Relaxed structures: HfTi2B4

In HfTi2B4, one Ti atom in 10 was replaced by V, Zr or Nb. All runs used one cell of 35 atoms, in which the atoms and the lattice relaxed.

HfTi2B4 (Immm), relaxed in r2SCAN:
{"group": "Immm", "cell": {"a": 3.089, "b": 3.36, "c": 13.916}, "sites": [["B", "4i", 0, 0, 0.4324], ["B", "4j", 0, 0.5, 0.1352], ["Hf", "2a", 0, 0, 0], ["Ti", "4j", 0, 0.5, 0.3134]]}

HfTi2B4 (Immm), relaxed in HISS:
{"group": "Immm", "cell": {"a": 3.071, "b": 3.339, "c": 13.826}, "sites": [["B", "4i", 0, 0, 0.4321], ["B", "4j", 0, 0.5, 0.1359], ["Hf", "2a", 0, 0, 0], ["Ti", "4j", 0, 0.5, 0.3132]]}

V substituting for Ti in HfTi2B4 (Immm), 1 in 10, relaxed in r2SCAN:
35
Lattice="6.167 -3.3466 0 3.0837 6.6935 0 -4.6253 -1.6734 6.9334" pbc="T T T"
Hf 3.084 0 0.006
Hf 3.082 3.349 0.005
Hf 6.169 3.345 0.005
B 4.625 -1.675 0.937
B 1.542 1.676 0.937
B 7.709 1.674 0.941
B 4.625 1.686 0.951
B 4.626 5.008 0.951
B 3.075 -1.688 1.887
B 0 1.673 1.876
B 3.092 1.688 1.887
B 6.156 1.687 1.888
B 3.095 5.007 1.888
Ti 4.634 -3.35 2.591
Ti 1.538 -0.002 2.589
Ti 4.629 0.002 2.589
Ti 1.533 3.35 2.591
V 4.625 3.347 2.571
Ti 0.011 -1.684 4.334
Ti 3.071 -1.686 4.331
Ti 0 1.673 4.343
Ti 3.096 1.686 4.331
Ti -0.011 5.031 4.334
B 1.542 -3.347 5.034
B -1.541 0 5.061
B 1.545 0 5.056
B 4.623 0 5.056
B 1.542 3.347 5.061
B -0.001 -3.35 5.992
B -3.083 0.003 5.992
B -0.001 0.003 5.997
B 3.084 0 5.993
B 0.002 3.343 5.997
Hf 1.538 -1.669 6.932
Hf -1.538 5.015 6.932

V substituting for Ti in HfTi2B4 (Immm), 1 in 10, relaxed in PBEsol:
35
Lattice="6.1436 -3.3211 0 3.072 6.6425 0 -4.6078 -1.6607 6.8962" pbc="T T T"
Hf 3.072 0 0.006
Hf 3.07 3.323 0.004
Hf 6.146 3.319 0.004
B 4.607 -1.663 0.933
B 1.536 1.663 0.933
B 4.607 1.673 0.946
B 7.68 1.661 0.937
B 4.608 4.969 0.946
B 3.063 -1.676 1.881
B 0 1.661 1.871
B 3.08 1.676 1.881
B 6.133 1.675 1.883
B 3.083 4.968 1.883
Ti 4.615 -3.324 2.579
Ti 1.533 -0.003 2.577
Ti 4.61 0.003 2.577
Ti 1.529 3.324 2.579
V 4.608 3.321 2.558
Ti 0.011 -1.671 4.311
Ti 3.06 -1.672 4.307
Ti 0 1.661 4.318
Ti 3.083 1.672 4.307
Ti -0.011 4.992 4.311
B 1.536 -3.321 4.999
B -1.535 0 5.029
B 1.538 0.001 5.024
B 4.605 -0.001 5.024
B 1.535 3.322 5.029
B 0 -3.324 5.959
B -3.072 0.003 5.959
B -0.001 0.003 5.964
B 3.072 0 5.96
B 0.001 3.318 5.964
Hf 1.532 -1.656 6.895
Hf -1.532 4.978 6.895

V substituting for Ti in HfTi2B4 (Immm), 1 in 10, relaxed in HSE06:
35
Lattice="6.1527 -3.3354 0 3.0767 6.6715 0 -4.6147 -1.6681 6.9119" pbc="T T T"
Hf 3.076 0 0.007
Hf 3.074 3.338 0.005
Hf 6.155 3.333 0.005
B 4.613 -1.669 0.938
B 1.54 1.67 0.938
B 7.691 1.668 0.942
B 4.613 1.681 0.954
B 4.616 4.99 0.954
B 3.067 -1.683 1.892
B 0 1.668 1.877
B 3.086 1.683 1.892
B 6.14 1.682 1.892
B 3.089 4.99 1.892
Ti 4.629 -3.338 2.586
Ti 1.529 -0.001 2.583
Ti 4.624 0.001 2.583
Ti 1.524 3.338 2.586
V 4.615 3.336 2.57
Ti 0.013 -1.68 4.316
Ti 3.063 -1.682 4.313
Ti 0 1.668 4.328
Ti 3.09 1.682 4.313
Ti -0.012 5.016 4.316
B 1.538 -3.336 5.008
B -1.539 0 5.037
B 1.543 0 5.031
B 4.61 0 5.031
B 1.539 3.336 5.037
B -0.002 -3.339 5.969
B -3.075 0.003 5.969
B -0.002 0.004 5.974
B 3.076 0 5.971
B 0.002 3.332 5.974
Hf 1.534 -1.663 6.909
Hf -1.534 4.998 6.909

V substituting for Ti in HfTi2B4 (Immm), 1 in 10, relaxed in HISS:
35
Lattice="6.132 -3.3236 0 3.0663 6.6479 0 -4.5992 -1.6621 6.887" pbc="T T T"
Hf 3.066 0 0.007
Hf 3.064 3.327 0.007
Hf 6.134 3.321 0.007
B 4.597 -1.663 0.934
B 1.535 1.663 0.934
B 7.665 1.662 0.94
B 4.598 1.676 0.951
B 4.601 4.973 0.951
B 3.057 -1.676 1.886
B 0 1.662 1.87
B 3.075 1.677 1.886
B 6.119 1.676 1.886
B 3.079 4.973 1.886
Ti 4.617 -3.326 2.576
Ti 1.522 0 2.573
Ti 4.611 0 2.573
Ti 1.515 3.326 2.576
V 4.599 3.324 2.561
Ti 0.014 -1.675 4.299
Ti 3.052 -1.678 4.296
Ti 0 1.662 4.313
Ti 3.08 1.678 4.296
Ti -0.013 4.999 4.299
B 1.533 -3.324 4.992
B -1.534 0 5.019
B 1.538 0 5.012
B 4.594 0 5.012
B 1.534 3.324 5.019
B -0.002 -3.327 5.948
B -3.064 0.003 5.948
B 3.066 0 5.949
B -0.002 0.004 5.951
B 0.002 3.32 5.951
Hf 1.529 -1.657 6.884
Hf -1.529 4.98 6.884

Zr substituting for Ti in HfTi2B4 (Immm), 1 in 10, relaxed in r2SCAN:
35
Lattice="6.2023 -3.3795 0 3.1011 6.7589 0 -4.6517 -1.6897 7.0072" pbc="T T T"
B 4.653 -1.686 0.945
B 1.549 1.686 0.945
B 4.652 1.661 0.918
B 7.753 1.69 0.937
B 4.651 5.098 0.918
B 3.118 -1.66 1.873
B 0 1.69 1.887
B 3.084 1.66 1.873
B 6.22 1.662 1.869
B 3.084 5.097 1.869
Ti 4.661 -3.373 2.612
Ti 1.544 0.001 2.611
Ti 4.659 -0.001 2.611
Ti 1.541 3.373 2.612
Zr 4.652 3.379 2.651
Ti -0.019 -1.677 4.409
Ti 3.12 -1.674 4.413
Ti 0 1.69 4.396
Ti 3.082 1.674 4.413
Ti 0.019 5.056 4.409
B -1.551 0.001 5.117
B 1.549 -0.001 5.118
B 4.653 0.001 5.118
B 1.551 3.379 5.117
B 1.551 -3.379 5.165
B -0.001 -3.377 6.071
B -3.1 -0.003 6.071
B 0.002 -0.003 6.061
B 3.101 0 6.065
B -0.002 3.382 6.061
Hf 1.547 -5.064 7.006
Hf -1.551 -1.69 7.001
Hf 1.555 -1.695 7.006
Hf -1.553 1.688 6.998
Hf 1.553 1.692 6.998

Zr substituting for Ti in HfTi2B4 (Immm), 1 in 10, relaxed in PBEsol:
35
Lattice="6.178 -3.3526 0 3.0891 6.7054 0 -4.6335 -1.6764 6.967" pbc="T T T"
B 4.635 -1.673 0.94
B 4.634 1.648 0.914
B 1.543 1.673 0.94
B 7.723 1.676 0.932
B 4.633 5.057 0.914
B 3.105 -1.646 1.868
B 3.073 1.646 1.868
B 6.195 1.648 1.864
B 0 1.676 1.882
B 3.072 5.057 1.864
Ti 4.643 -3.347 2.598
Ti 1.538 0.001 2.597
Ti 4.64 -0.001 2.597
Ti 1.535 3.347 2.598
Zr 4.634 3.353 2.638
Ti -0.018 -1.664 4.382
Ti 3.107 -1.661 4.386
Ti 0 1.676 4.37
Ti 3.071 1.661 4.386
Ti 0.018 5.017 4.382
B 1.544 -3.353 5.131
B -1.545 0.001 5.082
B 1.543 -0.001 5.082
B 4.635 0.001 5.082
B 1.545 3.352 5.082
B -0.002 -3.35 6.036
B -3.087 -0.003 6.036
B 0.002 -0.002 6.025
B 3.089 0 6.029
B -0.002 3.355 6.025
Hf 1.54 -5.024 6.965
Hf -1.545 -1.676 6.961
Hf 1.548 -1.681 6.965
Hf -1.546 1.675 6.958
Hf 1.547 1.678 6.958

Zr substituting for Ti in HfTi2B4 (Immm), 1 in 10, relaxed in HSE06:
35
Lattice="6.1881 -3.3695 0 3.0938 6.7387 0 -4.641 -1.6846 6.986" pbc="T T T"
B 4.642 -1.682 0.947
B 1.546 1.681 0.947
B 4.641 1.655 0.919
B 7.735 1.685 0.939
B 4.641 5.083 0.919
B 3.111 -1.654 1.878
B 0 1.685 1.89
B 3.077 1.654 1.878
B 6.205 1.656 1.872
B 3.077 5.082 1.872
Ti 4.652 -3.363 2.607
Ti 1.538 0 2.606
Ti 4.65 0 2.606
Ti 1.536 3.363 2.607
Zr 4.641 3.369 2.643
Ti -0.023 -1.673 4.393
Ti 3.116 -1.668 4.396
Ti 0 1.685 4.38
Ti 3.072 1.668 4.396
Ti 0.023 5.042 4.393
B 1.547 -3.369 5.141
B -1.547 0.001 5.094
B 1.546 0 5.092
B 4.642 0 5.092
B 1.547 3.369 5.094
B -0.001 -3.366 6.049
B -3.093 -0.003 6.049
B 0.002 -0.003 6.038
B 3.094 0 6.042
B -0.002 3.372 6.038
Hf 1.543 -5.049 6.984
Hf -1.547 -1.685 6.981
Hf 1.551 -1.69 6.984
Hf -1.549 1.683 6.978
Hf 1.549 1.687 6.978

Zr substituting for Ti in HfTi2B4 (Immm), 1 in 10, relaxed in HISS:
35
Lattice="6.1681 -3.3588 0 3.0837 6.7171 0 -4.6259 -1.6791 6.9627" pbc="T T T"
B 4.628 -1.676 0.945
B 4.626 1.649 0.916
B 1.54 1.676 0.945
B 7.71 1.679 0.936
B 4.625 5.068 0.916
B 3.101 -1.648 1.872
B 3.067 1.648 1.872
B 0 1.679 1.885
B 6.186 1.65 1.866
B 3.066 5.067 1.866
Ti 4.636 -3.352 2.599
Ti 1.533 0 2.597
Ti 4.635 0 2.597
Ti 1.532 3.352 2.599
Zr 4.626 3.358 2.635
Ti -0.024 -1.667 4.379
Ti 3.106 -1.662 4.382
Ti 0 1.679 4.365
Ti 3.062 1.662 4.382
Ti 0.024 5.025 4.379
B 1.542 -3.359 5.124
B -1.542 0.001 5.075
B 1.541 0 5.074
B 4.627 0 5.074
B 1.542 3.358 5.075
B 0 -3.356 6.028
B -3.083 -0.003 6.028
B 0.002 -0.003 6.017
B 3.084 0 6.021
B -0.002 3.362 6.017
Hf 1.538 -5.033 6.96
Hf -1.542 -1.679 6.958
Hf 1.546 -1.684 6.96
Hf -1.544 1.677 6.954
Hf 1.543 1.681 6.954

Nb substituting for Ti in HfTi2B4 (Immm), 1 in 10, relaxed in r2SCAN:
35
Lattice="6.1868 -3.3622 0 3.0936 6.7247 0 -4.6402 -1.6813 6.9732" pbc="T T T"
Hf 3.093 0 0.002
B 4.641 -1.68 0.941
B 1.546 1.68 0.941
B 4.64 1.668 0.929
B 7.734 1.681 0.94
B 4.641 5.057 0.929
B 3.099 -1.67 1.883
B 0 1.681 1.882
B 3.087 1.671 1.883
B 6.191 1.672 1.881
B 3.089 5.053 1.881
Ti 4.651 -3.359 2.604
Ti 1.536 -0.006 2.602
Ti 4.651 0.006 2.602
Ti 1.536 3.359 2.604
Nb 4.64 3.362 2.612
Ti -0.003 -1.682 4.374
Ti 3.096 -1.681 4.373
Ti 0 1.681 4.372
Ti 3.091 1.681 4.373
Ti 0.004 5.044 4.374
B 1.547 -3.362 5.097
B -1.546 0 5.095
B 1.548 -0.001 5.089
B 4.638 0.001 5.089
B 1.546 3.362 5.095
B -0.002 -3.362 6.035
B -3.092 0 6.035
B 0 0.001 6.032
B 3.093 0 6.032
B 0 3.361 6.032
Hf 1.547 -1.681 6.971
Hf -1.551 1.682 6.969
Hf 1.551 1.68 6.969
Hf 4.64 1.681 6.971

Nb substituting for Ti in HfTi2B4 (Immm), 1 in 10, relaxed in PBEsol:
35
Lattice="6.1628 -3.3366 0 3.0816 6.6736 0 -4.6222 -1.6685 6.9347" pbc="T T T"
Hf 3.081 0 0.001
B 4.624 -1.667 0.937
B 1.539 1.667 0.937
B 4.622 1.655 0.925
B 7.704 1.669 0.936
B 4.623 5.019 0.925
B 3.087 -1.658 1.878
B 0 1.668 1.877
B 3.076 1.658 1.878
B 6.167 1.66 1.876
B 3.077 5.014 1.876
Ti 4.631 -3.333 2.59
Ti 1.531 -0.005 2.589
Ti 4.632 0.005 2.589
Ti 1.531 3.333 2.59
Nb 4.622 3.337 2.599
Ti -0.003 -1.669 4.349
Ti 3.084 -1.668 4.348
Ti 0 1.668 4.346
Ti 3.079 1.668 4.348
Ti 0.003 5.006 4.349
B 1.541 -3.337 5.063
B -1.539 0 5.061
B 1.542 0 5.056
B 4.621 0 5.056
B 1.54 3.336 5.061
B -0.002 -3.337 6.001
B -3.08 0 6.001
B 0 0.001 5.997
B 3.081 0 5.997
B 0 3.336 5.997
Hf 1.541 -1.669 6.933
Hf -1.545 1.669 6.93
Hf 1.545 1.668 6.93
Hf 4.622 1.669 6.933

Nb substituting for Ti in HfTi2B4 (Immm), 1 in 10, relaxed in HSE06:
35
Lattice="6.1726 -3.3515 0 3.0867 6.7037 0 -4.6297 -1.6761 6.9523" pbc="T T T"
Hf 3.086 0 0.002
B 4.63 -1.674 0.942
B 1.542 1.675 0.942
B 4.629 1.662 0.931
B 7.716 1.676 0.942
B 4.631 5.042 0.931
B 3.092 -1.665 1.888
B 0 1.676 1.884
B 3.081 1.665 1.888
B 6.176 1.666 1.884
B 3.084 5.038 1.884
Ti 4.644 -3.348 2.599
Ti 1.528 -0.005 2.597
Ti 4.645 0.005 2.597
Ti 1.529 3.348 2.599
Nb 4.63 3.352 2.609
Ti -0.006 -1.676 4.357
Ti 3.09 -1.675 4.357
Ti 0 1.676 4.356
Ti 3.083 1.675 4.357
Ti 0.006 5.028 4.357
B 1.543 -3.352 5.071
B -1.543 0 5.071
B 1.546 0 5.065
B 4.627 0.001 5.065
B 1.543 3.351 5.071
B -0.002 -3.352 6.013
B -3.084 0 6.013
B 0 0.002 6.01
B 3.086 0 6.011
B 0 3.35 6.01
Hf 1.543 -1.675 6.949
Hf -1.547 1.677 6.949
Hf 1.548 1.675 6.949
Hf 4.63 1.676 6.949

Nb substituting for Ti in HfTi2B4 (Immm), 1 in 10, relaxed in HISS:
35
Lattice="6.1523 -3.3401 0 3.0765 6.6808 0 -4.6144 -1.6704 6.9291" pbc="T T T"
Hf 3.076 0 0.003
B 4.615 -1.669 0.939
B 1.537 1.669 0.939
B 4.613 1.656 0.927
B 7.691 1.671 0.939
B 4.616 5.025 0.927
B 3.082 -1.658 1.882
B 0 1.67 1.878
B 3.07 1.658 1.882
B 6.155 1.66 1.878
B 3.073 5.021 1.878
Ti 4.629 -3.337 2.59
Ti 1.522 -0.005 2.587
Ti 4.63 0.005 2.587
Ti 1.523 3.337 2.59
Nb 4.614 3.341 2.601
Ti -0.007 -1.67 4.342
Ti 3.08 -1.669 4.343
Ti 0 1.67 4.341
Ti 3.072 1.669 4.343
Ti 0.007 5.01 4.342
B 1.542 0 5.047
B 4.611 0.001 5.047
B 1.538 -3.34 5.054
B -1.538 0.001 5.054
B 1.538 3.34 5.054
B -0.002 -3.34 5.992
B -3.074 0 5.992
B 0 0.002 5.989
B 3.076 0 5.991
B 0 3.339 5.989
Hf 1.538 -1.67 6.925
Hf -1.542 1.671 6.927
Hf 1.542 1.669 6.927
Hf 4.614 1.67 6.925
